Relaxed surfaces of SnCaTe2 (I41/amd)

Miller indices refer to the conventional cell with roughly a = 6.4 Å, c = 12.8 Å. A slab's termination, or an adsorbate's site, needn't be the most stable one. Unless it was free, the lattice is the bulk crystal's, which may come from another functional.

A (100) slab (8 Ca, 8 Sn and 16 Te atoms), relaxed in r2SCAN+rVV10:
32
Lattice="6.3445 0 0 0 12.7734 0 0 0 24.5368" pbc="T T F"
Te 0 3.23 7.408
Te 3.172 12.737 7.408
Te 3.172 6.452 7.528
Te 0 9.514 7.528
Sn 0 0.089 7.585
Sn 3.172 3.104 7.585
Ca 0 6.358 7.705
Ca 3.172 9.609 7.705
Te 0 0.015 10.534
Ca 3.172 0.005 10.547
Ca 0 3.188 10.547
Te 3.172 3.178 10.534
Sn 3.172 6.387 10.526
Sn 0 9.579 10.526
Te 0 6.375 10.772
Te 3.172 9.592 10.772
Te 0 3.205 13.765
Te 3.172 12.762 13.765
Sn 0 0.001 14.011
Sn 3.172 3.193 14.011
Ca 0 6.392 13.99
Te 3.172 6.402 14.003
Te 0 9.565 14.003
Ca 3.172 9.575 13.99
Ca 0 3.222 16.832
Ca 3.172 12.744 16.832
Te 0 0.066 17.009
Te 3.172 3.128 17.009
Sn 3.172 6.476 16.951
Sn 0 9.491 16.951
Te 0 6.35 17.129
Te 3.172 9.616 17.129

A (001) slab (4 Ca, 4 Sn and 8 Te atoms), relaxed in r2SCAN+rVV10:
16
Lattice="6.3445 0 0 0 6.3445 0 0 0 24.6059" pbc="T T F"
Te 0 0 7.466
Te 3.172 3.172 7.463
Ca 3.172 0 7.62
Sn 0 3.172 7.677
Sn 3.172 3.172 10.548
Ca 0 0 10.608
Te 3.172 0 10.71
Te 0 3.172 10.704
Te 0 0 13.902
Te 3.172 3.172 13.896
Ca 0 3.172 13.998
Sn 3.172 0 14.058
Sn 0 0 16.929
Ca 3.172 3.172 16.986
Te 3.172 0 17.143
Te 0 3.172 17.14

A (101) slab (6 Ca, 6 Sn and 12 Te atoms), relaxed in r2SCAN+rVV10:
24
Lattice="6.3445 0 0 -3.1723 7.1311 0 0 0 30.6461" pbc="T T F"
Te 0 2.955 7.488
Sn 3.172 3.01 7.708
Te 3.172 5.715 8.93
Ca 0 5.591 8.993
Te 3.172 1.443 10.246
Ca 0 1.513 10.218
Sn 3.172 4.367 11.692
Te 0 4.293 11.809
Te 0 0.061 13.149
Sn 3.172 0.029 13.261
Ca 0 2.882 14.644
Te 3.172 2.88 14.663
Te 0 5.775 15.983
Ca 3.172 5.774 16.002
Sn 3.172 1.495 17.385
Te 0 1.463 17.497
Te 3.172 4.363 18.837
Sn 0 4.288 18.954
Ca 0 0.011 20.428
Te 3.172 0.081 20.4
Te 0 2.94 21.716
Ca 3.172 3.064 21.653
Sn 0 5.645 22.938
Te 3.172 5.7 23.158

A (105) slab (10 Ca, 10 Sn and 20 Te atoms), relaxed in r2SCAN+rVV10:
40
Lattice="6.3445 0 0 -3.1723 17.0989 0 0 0 26.2764" pbc="T T F"
Te -0.004 1.1 7.483
Sn 3.166 1.053 7.768
Te 3.168 8.317 8.05
Ca -0.003 8.201 8.326
Te -0.006 15.332 8.663
Ca 3.167 15.429 8.796
Te 0.001 5.337 9.252
Sn 3.167 5.614 9.294
Te 3.165 12.464 9.919
Sn -0.003 12.533 10.157
Ca -0.006 2.31 10.286
Te 3.165 2.341 10.483
Ca 3.17 9.521 10.968
Te -0.001 9.506 11.088
Sn -0.002 16.56 11.571
Te 3.171 16.559 11.69
Sn -0.002 6.499 12.085
Te 3.166 6.529 12.185
Ca 3.168 13.615 12.818
Te -0.006 13.588 12.917
Te 0.006 3.589 13.359
Ca 3.177 3.563 13.458
Te 3.178 10.648 14.092
Sn 0.002 10.678 14.191
Te 3.174 0.619 14.587
Sn 0.002 0.617 14.705
Te 0.001 7.671 15.189
Ca 3.175 7.656 15.308
Te 3.18 14.837 15.793
Ca 0.006 14.867 15.991
Sn 0.003 4.645 16.119
Te 3.179 4.713 16.357
Sn 3.177 11.564 16.982
Te -0.001 11.841 17.024
Ca 3.178 1.749 17.481
Te 0.006 1.845 17.614
Ca 0.003 8.976 17.95
Te 3.176 8.861 18.227
Sn 3.179 16.125 18.509
Te 0.004 16.077 18.793
